Relaxed surfaces of Na2Pt3Al9 (Cmcm)

Miller indices refer to the conventional cell with roughly a = 13.0 Å, b = 7.6 Å, c = 9.6 Å. A slab's termination, or an adsorbate's site, needn't be the most stable one. Unless it was free, the lattice is the bulk crystal's, which may come from another functional.

A (001) slab (36 Al, 8 Na and 12 Pt atoms), relaxed in r2SCAN with the first 28 atoms held:
56
Lattice="7.5057 0 0 -3.7323 6.512 0 0 0 32.312" pbc="T T F"
Al 2.501 0.004 12.216
Al -1.24 2.172 12.216
Al 2.514 4.339 12.276
Pt 0 0 12.886
Pt 3.791 2.152 12.886
Pt -0.018 4.36 12.886
Al 1.259 2.173 13.496
Al 5.014 4.34 13.555
Al 1.272 6.508 13.555
Na 2.487 0.006 15.289
Na -1.232 2.161 15.289
Al 3.299 2.964 15.289
Al 0.931 4.336 15.289
Al 3.3 5.695 15.289
Al 5.014 4.34 17.023
Al 1.272 6.508 17.023
Al 1.259 2.173 17.082
Pt 0 0 17.692
Pt 3.791 2.152 17.692
Pt -0.018 4.36 17.692
Al 2.514 4.339 18.302
Al 2.501 0.004 18.362
Al -1.24 2.172 18.362
Al 0.474 0.817 20.096
Al 2.842 2.176 20.096
Al 0.474 3.548 20.096
Na 5.005 4.351 20.096
Na 1.286 6.506 20.096
Al 5.008 0.009 7.413
Al -2.483 4.35 7.413
Al 1.26 2.174 7.513
Pt 3.761 6.49 8.148
Pt 3.794 2.178 8.151
Pt 0.003 4.375 8.151
Al 2.504 0.016 8.482
Al -1.231 2.181 8.482
Al 2.516 4.342 8.468
Na 5.021 0 10.42
Na -2.497 4.356 10.42
Al 0.48 0.829 10.457
Al 2.835 2.187 10.471
Al 0.487 3.547 10.471
Al 2.492 0.005 21.823
Al -1.235 2.165 21.823
Al 2.509 4.331 22.109
Pt 3.819 2.116 22.434
Pt -0.064 4.365 22.434
Pt 0.015 0.026 22.489
Al 1.237 2.135 23.14
Al 4.99 0.022 23.18
Al -2.463 4.34 23.18
Al 3.257 3.001 24.771
Al 0.984 4.318 24.771
Al 3.257 5.622 24.834
Na 6.258 2.143 25.415
Na -1.253 6.495 25.415

A (001) slab (72 Al, 16 Na and 24 Pt atoms), relaxed in r2SCAN:
112
Lattice="7.5262 0 0 0 12.9884 0 0 0 34.0458" pbc="T T F"
Na 6.382 2.408 7.146
Na 6.382 10.58 7.146
Al 1.012 0 7.526
Al 3.285 1.303 7.589
Al 3.285 11.686 7.589
Al 1.229 2.256 9.076
Al 1.229 10.733 9.076
Al 5.101 0 9.182
Al 5.038 4.413 9.274
Al 1.27 6.494 9.293
Al 5.038 8.576 9.274
Pt 3.811 2.249 9.848
Pt 3.811 10.739 9.848
Pt 7.512 0 9.873
Pt 7.516 4.295 9.879
Pt 7.516 8.694 9.879
Pt 3.792 6.494 9.954
Al 2.517 0 10.118
Al 2.498 4.353 10.352
Al 6.309 6.494 10.377
Al 2.498 8.636 10.352
Al 6.291 2.176 10.488
Al 6.291 10.812 10.488
Al 6.557 0 12.226
Al 4.208 1.357 12.207
Na 1.291 2.102 12.18
Al 0.436 5.123 12.247
Al 0.436 7.865 12.247
Na 1.291 10.886 12.18
Al 4.208 11.631 12.207
Na 4.978 4.372 12.265
Al 2.778 6.494 12.251
Na 4.978 8.617 12.265
Al 6.259 2.165 13.947
Al 6.259 10.824 13.947
Al 2.471 4.349 13.989
Al 2.471 8.64 13.989
Al 2.519 0 14.128
Al 6.277 6.494 14.077
Pt 7.518 0 14.606
Pt 3.746 2.209 14.599
Pt 3.746 10.779 14.599
Pt 7.5 4.287 14.654
Pt 3.747 6.494 14.66
Pt 7.5 8.701 14.654
Al 5.03 0 15.286
Al 1.231 2.175 15.31
Al 4.994 4.327 15.331
Al 1.241 6.494 15.331
Al 4.994 8.661 15.331
Al 1.231 10.813 15.31
Al 0.937 0 17.003
Al 3.292 1.371 16.998
Na 6.262 2.16 17.008
Na 2.498 4.334 17.037
Al 7.055 5.123 17.048
Al 4.7 6.494 17.043
Al 7.055 7.866 17.048
Na 2.498 8.654 17.037
Na 6.262 10.828 17.008
Al 3.292 11.617 16.998
Al 5.004 0 18.715
Al 1.231 2.167 18.714
Al 4.994 4.319 18.736
Al 4.994 8.669 18.736
Al 1.231 10.822 18.714
Al 1.266 6.494 18.759
Pt 7.51 0 19.386
Pt 3.737 2.207 19.391
Pt 7.509 4.285 19.446
Pt 3.755 6.494 19.44
Pt 7.509 8.703 19.446
Pt 3.737 10.781 19.391
Al 6.282 6.494 19.918
Al 2.514 0 19.969
Al 6.234 2.145 20.057
Al 2.496 4.329 20.099
Al 2.496 8.659 20.099
Al 6.234 10.843 20.057
Al 6.541 0 21.794
Al 4.199 1.371 21.799
Na 1.215 2.123 21.78
Al 0.445 5.137 21.838
Al 2.793 6.494 21.82
Al 0.445 7.852 21.838
Na 1.215 10.866 21.78
Al 4.199 11.617 21.799
Na 5.055 4.392 21.866
Na 5.055 8.596 21.866
Al 2.528 4.318 23.557
Al 2.528 8.671 23.557
Al 2.546 0 23.668
Al 6.261 2.141 23.694
Al 6.261 10.847 23.694
Al 6.28 6.494 23.928
Pt 0.029 0 24.092
Pt 3.753 2.2 24.166
Pt 0.048 4.245 24.198
Pt 3.749 6.494 24.172
Pt 0.048 8.744 24.198
Pt 3.753 10.789 24.166
Al 5.033 0 24.753
Al 1.275 2.081 24.771
Al 1.275 10.907 24.771
Al 1.338 6.494 24.864
Al 4.992 4.238 24.97
Al 4.992 8.75 24.97
Al 7.048 5.191 26.457
Al 4.775 6.494 26.52
Al 7.048 7.797 26.457
Na 2.619 4.086 26.899
Na 2.619 8.902 26.899
